Relaxed point defects in InAl4N5 (Cmc21)

Each is one defect in a periodic cell, named by the atoms that it adds and removes. Nearby atoms may have rearranged, and its site needn't be the most stable one. Unless it was free, the lattice is the bulk crystal's, which may come from another functional.

Si in place of one Al atom (Al31In8N40Si, charge -1), relaxed in r2SCAN:
80
Lattice="-8.021 -2.7528 5.1072 8.021 2.7528 5.1072 -8.021 8.2585 0" pbc="T T T"
N -3.201 1.855 1.911
N -4.815 4.607 1.895
N -1.821 4.639 1.875
N -9.763 7.375 1.889
N -6.252 7.38 1.89
N -3.227 7.374 1.903
N -8.016 4.209 1.974
N -0.014 1.601 2.164
Al -6.323 3.612 2.527
Al -3.277 3.664 2.535
In -0.017 3.722 2.546
Al -11.22 6.419 2.535
Al -4.784 6.412 2.532
Al -1.704 6.401 2.518
Al -4.739 0.903 2.552
Al -1.711 0.866 2.555
Al 1.696 0.875 2.562
In -8.003 6.36 2.745
N -1.973 0.852 4.449
N 1.921 0.91 4.42
N -9.861 3.544 4.414
N -6.159 3.519 4.407
N -1.835 6.327 4.396
N 1.83 6.334 4.393
N -6.169 -1.916 4.455
N -4.845 0.863 4.47
N -12.814 3.649 4.47
N 3.228 3.643 4.463
N -3.223 3.65 4.453
N -4.832 6.408 4.465
N -11.106 6.467 4.517
N -3.163 9.142 4.46
N 0.015 9.396 4.584
N -8.037 1.101 4.677
N -0.006 3.819 4.713
In -8.005 4.623 4.933
N -8.115 7.321 4.938
In -0.002 7.269 4.994
In -8.007 -1.007 5.081
Al -4.746 -0.907 5.112
In 0.004 1.626 5.078
Al -9.727 1.832 5.101
Al -6.35 1.827 5.106
Al -3.362 1.881 5.105
Al 3.331 1.86 5.104
Al -14.35 4.581 5.111
Al -11.246 4.575 5.095
Al -4.784 4.589 5.071
Al -1.702 4.586 5.102
Al 1.698 4.586 5.097
Al 4.754 4.586 5.099
Al -3.257 7.333 5.084
Al 3.268 7.334 5.08
Al -6.287 7.454 5.144
Al -1.647 10.089 5.116
Si -9.772 7.517 5.171
N -9.935 7.461 6.939
N -4.831 -0.893 7.015
N -6.228 1.883 6.99
N -3.241 1.871 7.023
N 3.262 1.854 7.04
N -4.821 4.623 7.002
N -1.842 4.615 6.978
N 1.842 4.608 6.971
N -6.143 7.43 7.018
N -3.185 7.37 7.02
N -8.035 4.377 7.186
N 0.006 1.6 7.273
In -8.022 6.522 7.494
Al -6.337 3.654 7.622
In 0 3.74 7.594
Al -1.681 6.367 7.639
Al -4.772 0.908 7.654
Al -1.721 0.935 7.682
Al 1.734 0.903 7.683
Al -3.294 3.667 7.651
Al -11.327 6.413 7.655
Al -4.726 6.418 7.653
N -1.812 0.836 9.555
N -3.218 3.619 9.569

Si in place of one Al atom (Al71In18N90Si, charge +1), relaxed in r2SCAN:
180
Lattice="8.021 8.2585 -5.1072 -8.021 8.2585 5.1072 8.021 -2.7528 10.2144" pbc="T T T"
N 6.204 7.41 -3.219
Al 4.755 6.421 -2.566
In 8.02 6.504 -2.59
Al 6.315 9.161 -2.549
N 1.82 6.351 -0.665
N 6.206 9.105 -0.665
N 1.817 11.868 -0.659
N 3.212 3.64 -0.64
N 4.824 6.37 -0.64
N 3.214 9.139 -0.639
N 4.811 11.896 -0.641
N 8.019 6.636 -0.417
Al 1.7 4.606 0.011
Al 4.738 4.581 -0.003
Al 3.273 7.337 -0.011
Al 6.318 7.358 0.007
Al 9.729 7.357 0.006
In 8.021 10.021 -0.024
Al 1.709 10.112 0.002
Al 4.753 10.094 -0.011
Al 3.275 12.852 -0.011
N 3.217 1.871 1.913
N 4.81 4.617 1.908
N -1.817 4.659 1.891
N 1.816 4.658 1.892
N 3.21 7.371 1.913
N 6.203 7.408 1.888
N 9.836 7.408 1.887
N 4.804 10.125 1.914
N -1.813 10.162 1.876
N 1.809 10.163 1.894
N 3.207 12.88 1.913
N 1.821 15.67 1.888
N 0.002 1.615 2.138
N 8.015 4.37 2.129
N 8.017 9.873 2.146
N 0 7.129 2.151
N -0.012 12.63 2.164
Al 4.742 0.912 2.532
Al -3.27 3.668 2.543
In -0.002 3.74 2.526
Al 6.316 3.669 2.545
Al 4.75 6.426 2.545
Al 11.291 6.423 2.543
In 8.02 6.503 2.532
Al -3.254 9.183 2.525
In -0.005 9.247 2.493
Al 3.264 9.174 2.541
Al -1.706 11.897 2.549
Al 4.749 11.927 2.542
Al 3.267 14.678 2.545
Al 1.703 0.901 2.56
Al 3.264 3.674 2.551
Al -1.705 6.405 2.558
Al 1.706 6.409 2.56
Al 6.31 9.16 2.561
Al 9.726 9.16 2.559
Al 1.702 11.917 2.558
N 1.818 0.848 4.44
N 4.82 0.893 4.446
N 6.199 3.588 4.418
N 9.833 3.603 4.44
N -1.814 6.357 4.442
N 1.804 6.365 4.445
N 14.23 6.357 4.442
N -6.168 9.108 4.442
N 6.189 9.106 4.444
N 9.834 9.108 4.442
N 1.808 11.862 4.442
N 3.204 3.642 4.467
N -4.793 6.407 4.469
N 4.803 6.39 4.467
N 11.233 6.392 4.466
N 3.174 9.146 4.468
N -3.11 9.202 4.504
N -1.819 11.758 4.478
N 4.804 11.897 4.465
N 3.212 14.65 4.465
N -0.003 3.888 4.697
N 8.018 6.639 4.7
N -0.112 9.442 4.707
Al 4.754 -0.915 5.094
Al 3.268 1.839 5.094
Al 6.314 1.852 5.123
In 8.015 4.514 5.08
Al -1.707 4.6 5.115
Al 1.698 4.606 5.117
Al 4.749 4.587 5.093
Al 11.289 4.592 5.097
Al 14.337 4.607 5.113
Al -3.252 7.334 5.108
In -0.01 7.264 5.078
Al 3.263 7.344 5.102
Al 12.774 7.343 5.098
Al -6.306 7.359 5.114
Al 6.311 7.357 5.117
Al 9.728 7.358 5.116
In 8.013 10.018 5.08
Al -4.75 10.117 5.109
Si -1.703 10.118 5.12
Al 1.681 10.126 5.117
Al 4.736 10.096 5.097
In 0.008 12.788 5.074
Al 3.271 12.849 5.098
Al 6.312 12.859 5.115
N -1.815 10.163 6.888
N 4.812 -0.883 7.016
N 3.212 1.866 7.016
N 6.203 1.903 6.997
N 9.835 1.899 6.995
N 4.813 4.616 7.015
N 11.234 4.615 7.022
N -1.819 4.658 6.997
N 1.814 4.658 6.999
N -3.208 7.378 7.018
N 3.208 7.373 7.024
N 6.202 7.408 7
N 9.839 7.41 6.999
N 12.832 7.374 7.021
N 4.802 10.126 7.02
N 1.8 10.159 6.991
N 3.205 12.877 7.02
N 6.201 12.914 6.998
N -0.003 7.133 7.242
N 8.02 4.367 7.252
N 8.019 9.876 7.253
In 8.019 0.99 7.643
In -0.002 3.738 7.636
Al 3.27 3.668 7.65
Al 4.75 6.418 7.649
Al 11.293 6.42 7.65
In 8.023 6.496 7.631
In 0.002 9.241 7.648
In 8.02 12.001 7.632
Al 6.316 -1.852 7.667
Al 4.75 0.915 7.655
Al 6.314 3.653 7.672
Al 9.728 3.652 7.667
Al -1.704 6.404 7.671
Al 1.705 6.407 7.671
Al 3.266 9.175 7.651
Al 6.312 9.162 7.665
Al 9.726 9.162 7.668
Al 1.702 11.916 7.668
Al 4.748 11.927 7.653
N -1.816 6.354 9.549
N 4.808 0.886 9.575
N 3.212 3.638 9.575
N 6.205 3.603 9.555
N 1.813 6.357 9.553
N 4.808 6.39 9.575
N 3.207 9.146 9.577
N 6.203 9.111 9.551
N 4.81 11.897 9.578
N 8.021 1.132 9.809
N -0.002 3.887 9.806
N 8.023 6.64 9.808
N -0.008 9.394 9.798
N 8.029 12.152 9.809
In 8.031 -0.996 10.182
Al 3.267 1.836 10.206
Al 6.312 1.849 10.224
In 8.024 4.513 10.181
Al 1.704 4.601 10.221
Al 4.75 4.59 10.206
In -0.002 7.262 10.199
Al 3.269 7.343 10.203
Al 6.315 7.358 10.205
In 8.018 10.025 10.188
Al 1.703 10.113 10.221
Al 4.751 10.097 10.206
N 3.211 1.871 12.131
N 4.812 4.63 12.141
N 1.817 4.655 12.104
N 3.222 7.371 12.136
N 4.816 10.118 12.142
N 0.007 7.123 12.368
Al 3.27 3.67 12.757
Al 1.713 6.402 12.775
Al 3.266 9.175 12.757

Si in place of one Al atom (Al31In8N40Si, charge +1), relaxed in HSE06:
80
Lattice="-8.021 -2.7528 5.1072 8.021 2.7528 5.1072 -8.021 8.2585 0" pbc="T T T"
N -3.199 1.856 1.926
N -4.813 4.618 1.916
N -1.814 4.652 1.89
N -9.83 7.402 1.883
N -6.219 7.401 1.897
N -3.214 7.374 1.915
N -8.025 4.383 2.147
N -0.009 1.617 2.156
Al -4.754 0.917 2.541
Al -3.269 3.666 2.541
In -0.004 3.745 2.522
Al -11.279 6.43 2.531
Al -4.759 6.416 2.546
In -8.029 6.491 2.507
Al -1.704 0.882 2.555
Al 1.699 0.898 2.563
Al -6.32 3.653 2.559
Al -1.709 6.4 2.563
N -6.186 -1.904 4.446
N 1.808 0.85 4.447
N -9.832 3.603 4.442
N -6.222 3.614 4.447
N -1.823 6.354 4.447
N 1.805 6.362 4.446
N -3.201 9.146 4.447
N -1.81 0.744 4.487
N -4.812 0.886 4.468
N -3.202 3.616 4.469
N 3.207 3.636 4.474
N -12.823 3.653 4.47
N -11.131 6.448 4.509
N -4.841 6.389 4.473
N -8.021 1.119 4.698
N -0.005 3.873 4.69
N -8.134 6.683 4.71
N -0.003 9.387 4.687
In -8.017 -0.998 5.085
Al -4.756 -0.897 5.11
Al -9.726 1.844 5.114
Al -3.285 1.825 5.107
In 0.013 1.773 5.086
Al 3.274 1.835 5.096
Al -6.324 1.855 5.116
In -8.034 4.506 5.084
Al -14.336 4.602 5.116
Al -11.276 4.577 5.109
Al -4.753 4.581 5.101
Al -1.706 4.6 5.116
Al 1.701 4.606 5.115
Al 4.755 4.581 5.097
Al -3.281 7.341 5.095
In -0.008 7.258 5.085
Al 3.272 7.34 5.097
Si -9.723 7.361 5.125
Al -6.339 7.369 5.121
Al -1.703 10.107 5.112
N -9.832 7.406 6.893
N -4.814 -0.883 7.023
N -6.213 1.901 7
N -3.209 1.86 7.02
N 3.216 1.861 7.029
N -4.812 4.619 7.024
N -1.813 4.651 6.999
N 1.808 4.651 7
N -6.223 7.4 6.996
N -3.214 7.384 7.029
N 0.002 1.619 7.242
N -8.029 4.384 7.242
In -0.003 3.744 7.641
Al -11.306 6.416 7.637
Al -4.753 6.42 7.648
In -8.014 6.485 7.647
Al -4.758 0.922 7.659
Al -1.7 0.915 7.655
Al 1.706 0.897 7.667
Al -6.32 3.655 7.668
Al -3.271 3.669 7.654
Al -1.707 6.402 7.665
N -1.806 0.838 9.533
N -3.209 3.63 9.578

Si in place of one Al atom (Al31In8N40Si, atomic moments summing to 0.6 μB), relaxed in HSE06:
80
Lattice="-8.021 -2.7528 5.1072 8.021 2.7528 5.1072 -8.021 8.2585 0" pbc="T T T"
N -3.197 1.858 1.916
N -4.809 4.62 1.907
N -1.819 4.654 1.88
N -9.836 7.406 1.868
N -6.207 7.407 1.887
N -3.211 7.378 1.905
N -0.008 1.611 2.149
N -8.022 4.374 2.136
Al -4.751 0.918 2.535
Al -1.702 0.882 2.547
Al -3.268 3.667 2.535
In -0.002 3.744 2.515
Al -11.278 6.431 2.521
Al -4.755 6.418 2.539
In -8.026 6.489 2.497
Al 1.701 0.899 2.556
Al -6.318 3.654 2.551
Al -1.706 6.401 2.555
N -6.17 -1.904 4.433
N 1.82 0.851 4.437
N -9.838 3.602 4.43
N -6.208 3.609 4.435
N -1.834 6.351 4.434
N 1.819 6.362 4.434
N -3.2 9.146 4.438
N -1.826 0.747 4.472
N -4.811 0.886 4.46
N -3.201 3.617 4.46
N 3.209 3.637 4.466
N -12.819 3.652 4.461
N -11.13 6.446 4.497
N -4.84 6.39 4.464
N -8.019 1.128 4.692
N -0.002 3.889 4.687
N -8.135 6.704 4.707
N 0.003 9.399 4.684
In -8.014 -0.999 5.072
Al -4.75 -0.896 5.102
Al -9.722 1.848 5.107
Al -3.285 1.828 5.101
In 0.011 1.774 5.072
Al 3.277 1.837 5.087
Al -6.323 1.856 5.109
In -8.031 4.514 5.071
Al -14.332 4.607 5.109
Al -11.274 4.579 5.1
Al -4.751 4.584 5.092
Al -1.704 4.603 5.111
Al 1.704 4.612 5.109
Al 4.755 4.584 5.089
Al -3.281 7.343 5.086
In -0.007 7.261 5.071
Al 3.275 7.343 5.09
Si -9.727 7.369 5.117
Al -6.341 7.373 5.114
Al -1.698 10.11 5.1
N -9.844 7.412 6.881
N -4.812 -0.881 7.014
N -6.203 1.901 6.99
N -3.208 1.864 7.013
N 3.219 1.864 7.018
N -4.811 4.622 7.014
N -1.819 4.652 6.992
N 1.819 4.653 6.992
N -6.212 7.402 6.986
N -3.212 7.385 7.019
N 0.005 1.613 7.237
N -8.026 4.372 7.237
Al -1.698 0.914 7.646
Al -3.272 3.672 7.647
In 0 3.745 7.63
Al -11.304 6.418 7.63
Al -4.75 6.423 7.641
In -8.015 6.486 7.638
Al -4.754 0.922 7.653
Al 1.708 0.896 7.658
Al -6.317 3.653 7.66
Al -1.703 6.403 7.656
N -1.816 0.838 9.521
N -3.207 3.632 9.57

Si in place of one Al atom (Al31In8N40Si, charge -1), loosely relaxed in HSE06:
80
Lattice="-8.021 -2.7528 5.1072 8.021 2.7528 5.1072 -8.021 8.2585 0" pbc="T T T"
N -3.198 1.854 1.914
N -4.815 4.607 1.894
N -1.814 4.636 1.877
N -9.759 7.372 1.895
N -6.258 7.377 1.893
N -3.227 7.376 1.902
N -8.014 4.218 1.964
N -0.014 1.612 2.159
Al -6.327 3.614 2.528
Al -3.276 3.665 2.533
In -0.015 3.725 2.547
Al -11.221 6.419 2.537
Al -4.785 6.412 2.531
Al -1.702 6.403 2.512
Al -4.739 0.904 2.552
Al -1.706 0.864 2.558
Al 1.69 0.874 2.563
In -8.002 6.363 2.746
N 1.912 0.915 4.423
N -9.858 3.542 4.415
N -6.156 3.515 4.41
N -1.829 6.333 4.392
N 1.825 6.336 4.39
N -6.175 -1.915 4.458
N -4.846 0.859 4.472
N -1.966 0.859 4.456
N -12.816 3.649 4.47
N -3.218 3.65 4.453
N 3.227 3.643 4.465
N -4.832 6.409 4.465
N -11.1 6.468 4.52
N -3.163 9.143 4.462
N 0.012 9.387 4.576
N -8.035 1.086 4.671
N -0.007 3.812 4.706
In -8 4.606 4.923
N -8.117 7.327 4.939
In -0.001 7.269 4.993
In -8.008 -1.012 5.087
Al -4.745 -0.912 5.113
In 0.002 1.628 5.08
Al -9.722 1.83 5.1
Al -6.352 1.823 5.107
Al -3.364 1.88 5.106
Al 3.329 1.859 5.106
Al -14.355 4.578 5.111
Al -11.246 4.573 5.093
Al -4.781 4.589 5.069
Al -1.699 4.591 5.102
Al 1.694 4.588 5.097
Al 4.754 4.584 5.099
Al -3.257 7.331 5.082
Al 3.268 7.331 5.077
Al -6.291 7.454 5.143
Al -1.645 10.086 5.12
Si -9.77 7.522 5.175
N -9.928 7.458 6.943
N -4.835 -0.893 7.016
N -6.231 1.88 6.993
N -3.239 1.872 7.026
N 3.26 1.854 7.043
N -4.821 4.624 7.001
N -1.836 4.614 6.981
N 1.836 4.606 6.973
N -6.153 7.426 7.019
N -3.185 7.369 7.019
N -8.035 4.39 7.17
N 0.005 1.61 7.264
In -8.025 6.524 7.498
Al -6.341 3.655 7.616
Al -3.293 3.669 7.649
In -0.001 3.743 7.601
Al -1.676 6.371 7.638
Al -4.77 0.909 7.655
Al -1.718 0.934 7.684
Al 1.729 0.901 7.683
Al -11.328 6.415 7.655
Al -4.727 6.421 7.653
N -1.807 0.836 9.559
N -3.214 3.617 9.569
